Relaxed structures from a DFT study of CCH2CH2CCCH2CHC adsorbed on Ir(111)

They can include metastable forms and reference structures, such as a clean host or a free molecule. Learned potentials proposed many of the starting structures, and made any amorphous part.

A slab (C8H7Ir96), relaxed in rev-vdW-DF2 with the first 64 atoms held:
111
Lattice="10.9144 0 0 -5.4572 9.4522 0 0 0 27.5" pbc="T T F"
Ir 1.364 0.788 6
Ir 4.093 0.788 6
Ir 6.822 0.788 6
Ir 9.55 0.788 6
Ir 0 3.151 6
Ir 2.729 3.151 6
Ir 5.457 3.151 6
Ir 8.186 3.151 6
Ir -1.364 5.514 6
Ir 1.364 5.514 6
Ir 4.093 5.514 6
Ir 6.822 5.514 6
Ir -2.729 7.877 6
Ir 0 7.877 6
Ir 2.729 7.877 6
Ir 5.457 7.877 6
Ir 0 0 8.228
Ir 2.729 0 8.228
Ir 5.457 0 8.228
Ir 8.186 0 8.228
Ir -1.364 2.363 8.228
Ir 1.364 2.363 8.228
Ir 4.093 2.363 8.228
Ir 6.822 2.363 8.228
Ir -2.729 4.726 8.228
Ir 0 4.726 8.228
Ir 2.729 4.726 8.228
Ir 5.457 4.726 8.228
Ir -4.093 7.089 8.228
Ir -1.364 7.089 8.228
Ir 1.364 7.089 8.228
Ir 4.093 7.089 8.228
Ir 0 1.575 10.456
Ir 2.729 1.575 10.456
Ir 5.457 1.575 10.456
Ir 8.186 1.575 10.456
Ir -1.364 3.938 10.456
Ir 1.364 3.938 10.456
Ir 4.093 3.938 10.456
Ir 6.822 3.938 10.456
Ir -2.729 6.301 10.456
Ir 0 6.301 10.456
Ir 2.729 6.301 10.456
Ir 5.457 6.301 10.456
Ir -4.093 8.665 10.456
Ir -1.364 8.665 10.456
Ir 1.364 8.665 10.456
Ir 4.093 8.665 10.456
Ir 1.364 0.788 12.684
Ir 4.093 0.788 12.684
Ir 6.822 0.788 12.684
Ir 9.55 0.788 12.684
Ir 0 3.151 12.684
Ir 2.729 3.151 12.684
Ir 5.457 3.151 12.684
Ir 8.186 3.151 12.684
Ir -1.364 5.514 12.684
Ir 1.364 5.514 12.684
Ir 4.093 5.514 12.684
Ir 6.822 5.514 12.684
Ir -2.729 7.877 12.684
Ir 0 7.877 12.684
Ir 2.729 7.877 12.684
Ir 5.457 7.877 12.684
Ir 6.816 2.341 14.929
Ir 9.551 2.346 14.888
Ir 1.355 2.351 14.889
Ir 4.097 2.357 14.896
Ir 0.001 4.732 14.891
Ir 2.736 4.737 14.9
Ir 5.452 4.725 14.89
Ir 8.185 4.72 14.886
Ir -4.093 7.092 14.877
Ir -1.342 7.09 14.905
Ir 1.376 7.134 14.937
Ir 4.091 7.095 14.881
Ir -2.726 9.446 14.898
Ir 0.005 9.448 14.893
Ir 2.727 9.447 14.907
Ir 5.434 9.428 14.927
Ir 0.007 1.569 17.072
Ir 2.68 1.588 17.066
Ir 5.41 1.639 17.144
Ir 8.218 1.634 17.142
Ir -1.353 3.93 17.071
Ir 1.36 3.93 17.076
Ir 4.083 3.907 17.068
Ir 6.84 3.953 17.078
Ir 5.553 6.231 17.14
Ir -2.709 6.289 17.081
Ir 0.014 6.252 17.077
Ir -4.063 8.661 17.078
Ir 2.703 6.233 17.151
Ir -1.433 8.621 17.158
Ir 4.15 8.639 17.3
Ir 1.405 8.661 17.386
C 4.176 6.835 18.391
C -0.168 9.408 18.418
C 7.776 0.713 18.869
C 3.019 8.964 18.968
C 5.424 1.073 19.295
H 4.554 1.445 19.846
C 6.799 1.247 19.892
C 4.114 6.943 19.881
H 7.009 2.309 20.095
C 3.135 8.086 20.193
H 3.805 5.984 20.327
H 5.123 7.184 20.256
H 2.141 7.696 20.465
H 6.875 0.695 20.849
H 3.494 8.695 21.041

A slab (C8H7Ir96), relaxed in rev-vdW-DF2 with the first 64 atoms held:
111
Lattice="10.9144 0 0 -5.4572 9.4522 0 0 0 27.5" pbc="T T F"
Ir 1.364 0.788 6
Ir 4.093 0.788 6
Ir 6.822 0.788 6
Ir 9.55 0.788 6
Ir 0 3.151 6
Ir 2.729 3.151 6
Ir 5.457 3.151 6
Ir 8.186 3.151 6
Ir -1.364 5.514 6
Ir 1.364 5.514 6
Ir 4.093 5.514 6
Ir 6.822 5.514 6
Ir -2.729 7.877 6
Ir 0 7.877 6
Ir 2.729 7.877 6
Ir 5.457 7.877 6
Ir 0 0 8.228
Ir 2.729 0 8.228
Ir 5.457 0 8.228
Ir 8.186 0 8.228
Ir -1.364 2.363 8.228
Ir 1.364 2.363 8.228
Ir 4.093 2.363 8.228
Ir 6.822 2.363 8.228
Ir -2.729 4.726 8.228
Ir 0 4.726 8.228
Ir 2.729 4.726 8.228
Ir 5.457 4.726 8.228
Ir -4.093 7.089 8.228
Ir -1.364 7.089 8.228
Ir 1.364 7.089 8.228
Ir 4.093 7.089 8.228
Ir 0 1.575 10.456
Ir 2.729 1.575 10.456
Ir 5.457 1.575 10.456
Ir 8.186 1.575 10.456
Ir -1.364 3.938 10.456
Ir 1.364 3.938 10.456
Ir 4.093 3.938 10.456
Ir 6.822 3.938 10.456
Ir -2.729 6.301 10.456
Ir 0 6.301 10.456
Ir 2.729 6.301 10.456
Ir 5.457 6.301 10.456
Ir -4.093 8.665 10.456
Ir -1.364 8.665 10.456
Ir 1.364 8.665 10.456
Ir 4.093 8.665 10.456
Ir 1.364 0.788 12.684
Ir 4.093 0.788 12.684
Ir 6.822 0.788 12.684
Ir 9.55 0.788 12.684
Ir 0 3.151 12.684
Ir 2.729 3.151 12.684
Ir 5.457 3.151 12.684
Ir 8.186 3.151 12.684
Ir -1.364 5.514 12.684
Ir 1.364 5.514 12.684
Ir 4.093 5.514 12.684
Ir 6.822 5.514 12.684
Ir -2.729 7.877 12.684
Ir 0 7.877 12.684
Ir 2.729 7.877 12.684
Ir 5.457 7.877 12.684
Ir 8.193 0 14.897
Ir 1.357 2.356 14.899
Ir 4.083 2.362 14.892
Ir 6.831 2.368 14.889
Ir -2.718 4.734 14.911
Ir 0.004 4.724 14.911
Ir 2.719 4.716 14.918
Ir 5.473 4.737 14.902
Ir -1.366 7.077 14.893
Ir 1.366 7.076 14.901
Ir 4.099 7.093 14.895
Ir 6.818 7.093 14.877
Ir -2.737 9.433 14.908
Ir -0.001 9.442 14.882
Ir 5.459 9.444 14.897
Ir -1.351 2.387 14.951
Ir 2.777 1.531 17.082
Ir 8.133 1.548 17.082
Ir 5.466 1.562 17.074
Ir 4.122 3.933 17.076
Ir 6.796 3.868 17.068
Ir 2.753 6.292 17.076
Ir 1.37 8.643 17.076
Ir -1.318 8.692 17.065
Ir 4.063 8.691 17.071
Ir 0.005 1.506 17.177
Ir 1.48 3.931 17.196
Ir -2.706 6.298 17.153
Ir 0.036 6.334 17.165
Ir 5.414 6.277 17.159
Ir -4.097 8.692 17.17
Ir -1.394 3.941 17.406
C 6.78 7.079 18.396
C 0.051 2.968 18.457
C -2.05 5.549 18.907
C -0.654 5.476 18.875
C 0.902 3.681 19.341
H 1.671 3.152 19.914
H 7.188 4.698 19.944
C 0.278 4.926 19.929
C -3.883 6.87 19.87
C -3.054 5.567 20.036
H 1.042 5.676 20.189
H -3.3 7.729 20.246
H 6.086 6.827 20.435
H -0.276 4.665 20.854
H -2.567 5.525 21.025

A slab (C8H7Ir96), relaxed in rev-vdW-DF2 with the first 64 atoms held:
111
Lattice="10.9144 0 0 -5.4572 9.4522 0 0 0 27.5" pbc="T T F"
Ir 1.364 0.788 6
Ir 4.093 0.788 6
Ir 6.822 0.788 6
Ir 9.55 0.788 6
Ir 0 3.151 6
Ir 2.729 3.151 6
Ir 5.457 3.151 6
Ir 8.186 3.151 6
Ir -1.364 5.514 6
Ir 1.364 5.514 6
Ir 4.093 5.514 6
Ir 6.822 5.514 6
Ir -2.729 7.877 6
Ir 0 7.877 6
Ir 2.729 7.877 6
Ir 5.457 7.877 6
Ir 0 0 8.228
Ir 2.729 0 8.228
Ir 5.457 0 8.228
Ir 8.186 0 8.228
Ir -1.364 2.363 8.228
Ir 1.364 2.363 8.228
Ir 4.093 2.363 8.228
Ir 6.822 2.363 8.228
Ir -2.729 4.726 8.228
Ir 0 4.726 8.228
Ir 2.729 4.726 8.228
Ir 5.457 4.726 8.228
Ir -4.093 7.089 8.228
Ir -1.364 7.089 8.228
Ir 1.364 7.089 8.228
Ir 4.093 7.089 8.228
Ir 0 1.575 10.456
Ir 2.729 1.575 10.456
Ir 5.457 1.575 10.456
Ir 8.186 1.575 10.456
Ir -1.364 3.938 10.456
Ir 1.364 3.938 10.456
Ir 4.093 3.938 10.456
Ir 6.822 3.938 10.456
Ir -2.729 6.301 10.456
Ir 0 6.301 10.456
Ir 2.729 6.301 10.456
Ir 5.457 6.301 10.456
Ir -4.093 8.665 10.456
Ir -1.364 8.665 10.456
Ir 1.364 8.665 10.456
Ir 4.093 8.665 10.456
Ir 1.364 0.788 12.684
Ir 4.093 0.788 12.684
Ir 6.822 0.788 12.684
Ir 9.55 0.788 12.684
Ir 0 3.151 12.684
Ir 2.729 3.151 12.684
Ir 5.457 3.151 12.684
Ir 8.186 3.151 12.684
Ir -1.364 5.514 12.684
Ir 1.364 5.514 12.684
Ir 4.093 5.514 12.684
Ir 6.822 5.514 12.684
Ir -2.729 7.877 12.684
Ir 0 7.877 12.684
Ir 2.729 7.877 12.684
Ir 5.457 7.877 12.684
Ir 2.738 0.015 14.924
Ir 5.463 0.005 14.908
Ir 6.82 2.348 14.898
Ir 1.372 2.354 14.924
Ir 4.077 2.374 14.877
Ir 9.551 2.351 14.891
Ir 0 4.726 14.903
Ir 2.724 4.726 14.911
Ir 5.455 4.715 14.886
Ir 8.183 4.711 14.893
Ir -1.356 7.092 14.89
Ir 1.365 7.077 14.904
Ir 4.086 7.082 14.892
Ir 6.818 7.087 14.9
Ir -5.455 9.448 14.902
Ir 2.719 9.445 14.913
Ir -0.028 1.531 17.083
Ir -1.431 3.888 17.075
Ir 1.279 3.854 17.117
Ir 4.106 3.946 17.113
Ir 6.823 3.983 17.067
Ir -2.703 6.272 17.073
Ir 5.453 6.284 17.068
Ir -1.385 8.57 17.071
Ir 4.138 8.611 17.088
Ir -4.087 8.655 17.081
Ir 5.461 1.598 17.191
Ir 8.199 1.553 17.23
Ir 0.003 6.294 17.225
Ir 2.744 6.347 17.181
Ir 1.356 8.686 17.201
Ir 2.755 1.556 17.252
C 1.446 5.51 18.436
C 6.793 0.79 18.492
C 3.53 2.96 18.801
C 4.317 1.795 18.87
C 1.441 4.334 19.249
C 2.68 3.648 19.846
H 0.509 4.124 19.787
C 6.387 0.926 19.939
H -1.005 9.376 19.92
C 4.83 0.955 20.024
H 6.792 1.88 20.318
H 3.31 4.388 20.375
H 6.803 0.113 20.556
H 2.338 2.911 20.594
H 4.496 1.345 21

A slab (C8H7Ir96), relaxed in rev-vdW-DF2 with the first 64 atoms held:
111
Lattice="10.9144 0 0 -5.4572 9.4522 0 0 0 27.5" pbc="T T F"
Ir 1.364 0.788 6
Ir 4.093 0.788 6
Ir 6.822 0.788 6
Ir 9.55 0.788 6
Ir 0 3.151 6
Ir 2.729 3.151 6
Ir 5.457 3.151 6
Ir 8.186 3.151 6
Ir -1.364 5.514 6
Ir 1.364 5.514 6
Ir 4.093 5.514 6
Ir 6.822 5.514 6
Ir -2.729 7.877 6
Ir 0 7.877 6
Ir 2.729 7.877 6
Ir 5.457 7.877 6
Ir 0 0 8.228
Ir 2.729 0 8.228
Ir 5.457 0 8.228
Ir 8.186 0 8.228
Ir -1.364 2.363 8.228
Ir 1.364 2.363 8.228
Ir 4.093 2.363 8.228
Ir 6.822 2.363 8.228
Ir -2.729 4.726 8.228
Ir 0 4.726 8.228
Ir 2.729 4.726 8.228
Ir 5.457 4.726 8.228
Ir -4.093 7.089 8.228
Ir -1.364 7.089 8.228
Ir 1.364 7.089 8.228
Ir 4.093 7.089 8.228
Ir 0 1.575 10.456
Ir 2.729 1.575 10.456
Ir 5.457 1.575 10.456
Ir 8.186 1.575 10.456
Ir -1.364 3.938 10.456
Ir 1.364 3.938 10.456
Ir 4.093 3.938 10.456
Ir 6.822 3.938 10.456
Ir -2.729 6.301 10.456
Ir 0 6.301 10.456
Ir 2.729 6.301 10.456
Ir 5.457 6.301 10.456
Ir -4.093 8.665 10.456
Ir -1.364 8.665 10.456
Ir 1.364 8.665 10.456
Ir 4.093 8.665 10.456
Ir 1.364 0.788 12.684
Ir 4.093 0.788 12.684
Ir 6.822 0.788 12.684
Ir 9.55 0.788 12.684
Ir 0 3.151 12.684
Ir 2.729 3.151 12.684
Ir 5.457 3.151 12.684
Ir 8.186 3.151 12.684
Ir -1.364 5.514 12.684
Ir 1.364 5.514 12.684
Ir 4.093 5.514 12.684
Ir 6.822 5.514 12.684
Ir -2.729 7.877 12.684
Ir 0 7.877 12.684
Ir 2.729 7.877 12.684
Ir 5.457 7.877 12.684
Ir 6.82 2.339 14.926
Ir 1.36 2.353 14.888
Ir 4.101 2.353 14.907
Ir 9.547 2.352 14.892
Ir -2.727 4.723 14.892
Ir 0.006 4.734 14.905
Ir 2.722 4.725 14.887
Ir 5.459 4.723 14.89
Ir -4.088 7.084 14.894
Ir -1.339 7.098 14.901
Ir 1.368 7.105 14.901
Ir 4.088 7.105 14.895
Ir -2.723 9.445 14.9
Ir 0.007 9.44 14.898
Ir 2.728 9.445 14.916
Ir 5.445 9.444 14.898
Ir 0.01 1.57 17.068
Ir 2.69 1.582 17.068
Ir -1.367 3.931 17.074
Ir 1.368 3.884 17.072
Ir 4.095 3.941 17.078
Ir 6.832 3.964 17.079
Ir 2.799 6.216 17.119
Ir -2.713 6.289 17.082
Ir 5.476 6.279 17.083
Ir -4.098 8.648 17.081
Ir 5.427 1.648 17.151
Ir 8.224 1.629 17.159
Ir -0.022 6.228 17.188
Ir -1.455 8.639 17.166
Ir 4.17 8.636 17.202
Ir 1.409 8.656 17.371
C 1.412 6.838 18.424
C -0.182 9.446 18.407
C 7.85 0.623 18.866
C 3.084 8.85 18.908
C 5.491 1.072 19.312
C 6.881 1.155 19.902
H 4.653 1.482 19.884
C 1.687 6.995 19.892
H 3.86 7.163 19.983
C 2.991 7.831 20.036
H 7.139 2.197 20.15
H 1.782 6.01 20.38
H 0.836 7.521 20.36
H 6.929 0.567 20.84
H 3.013 8.344 21.012

A slab (C8H7Ir96), relaxed in rev-vdW-DF2 with the first 64 atoms held:
111
Lattice="10.9144 0 0 -5.4572 9.4522 0 0 0 27.5" pbc="T T F"
Ir 1.364 0.788 6
Ir 4.093 0.788 6
Ir 6.822 0.788 6
Ir 9.55 0.788 6
Ir 0 3.151 6
Ir 2.729 3.151 6
Ir 5.457 3.151 6
Ir 8.186 3.151 6
Ir -1.364 5.514 6
Ir 1.364 5.514 6
Ir 4.093 5.514 6
Ir 6.822 5.514 6
Ir -2.729 7.877 6
Ir 0 7.877 6
Ir 2.729 7.877 6
Ir 5.457 7.877 6
Ir 0 0 8.228
Ir 2.729 0 8.228
Ir 5.457 0 8.228
Ir 8.186 0 8.228
Ir -1.364 2.363 8.228
Ir 1.364 2.363 8.228
Ir 4.093 2.363 8.228
Ir 6.822 2.363 8.228
Ir -2.729 4.726 8.228
Ir 0 4.726 8.228
Ir 2.729 4.726 8.228
Ir 5.457 4.726 8.228
Ir -4.093 7.089 8.228
Ir -1.364 7.089 8.228
Ir 1.364 7.089 8.228
Ir 4.093 7.089 8.228
Ir 0 1.575 10.456
Ir 2.729 1.575 10.456
Ir 5.457 1.575 10.456
Ir 8.186 1.575 10.456
Ir -1.364 3.938 10.456
Ir 1.364 3.938 10.456
Ir 4.093 3.938 10.456
Ir 6.822 3.938 10.456
Ir -2.729 6.301 10.456
Ir 0 6.301 10.456
Ir 2.729 6.301 10.456
Ir 5.457 6.301 10.456
Ir -4.093 8.665 10.456
Ir -1.364 8.665 10.456
Ir 1.364 8.665 10.456
Ir 4.093 8.665 10.456
Ir 1.364 0.788 12.684
Ir 4.093 0.788 12.684
Ir 6.822 0.788 12.684
Ir 9.55 0.788 12.684
Ir 0 3.151 12.684
Ir 2.729 3.151 12.684
Ir 5.457 3.151 12.684
Ir 8.186 3.151 12.684
Ir -1.364 5.514 12.684
Ir 1.364 5.514 12.684
Ir 4.093 5.514 12.684
Ir 6.822 5.514 12.684
Ir -2.729 7.877 12.684
Ir 0 7.877 12.684
Ir 2.729 7.877 12.684
Ir 5.457 7.877 12.684
Ir 0.006 0.011 14.918
Ir 2.734 0.01 14.889
Ir 8.172 0.002 14.917
Ir 6.816 2.349 14.9
Ir -1.362 2.359 14.898
Ir 1.374 2.356 14.897
Ir 4.125 2.358 14.897
Ir 0 4.727 14.891
Ir 2.738 4.731 14.898
Ir 5.461 4.714 14.897
Ir 8.185 4.709 14.909
Ir -4.088 7.108 14.924
Ir -1.361 7.076 14.869
Ir 1.369 7.105 14.896
Ir 4.102 7.102 14.91
Ir 0.011 9.45 14.893
Ir -1.371 8.607 17.039
Ir 8.29 1.543 17.148
Ir 2.716 1.67 17.105
Ir -1.301 3.937 17.077
Ir 1.372 4.001 17.077
Ir 4.072 3.963 17.071
Ir -2.717 6.264 17.069
Ir 0.003 6.287 17.064
Ir 2.732 6.316 17.089
Ir 5.474 6.292 17.081
Ir 4.07 8.638 17.104
Ir 0.005 1.578 17.238
Ir 6.832 3.976 17.168
Ir -4.057 8.578 17.243
Ir 5.428 1.553 17.274
Ir 1.353 8.633 17.26
C 1.461 0.883 18.431
C 6.955 2.408 18.385
C -1.039 9.335 18.83
C 5.814 0.117 18.884
C -3.585 9.343 19.352
C 6.871 2.166 19.865
C -2.133 9.34 19.872
H 7.56 0.115 20.141
C 6.605 0.654 20.072
H -4.318 8.928 20.054
H 6.025 2.755 20.262
H 7.789 2.501 20.375
H -1.977 8.42 20.468
H 3.439 0.738 20.573
H 6.051 0.482 21.01
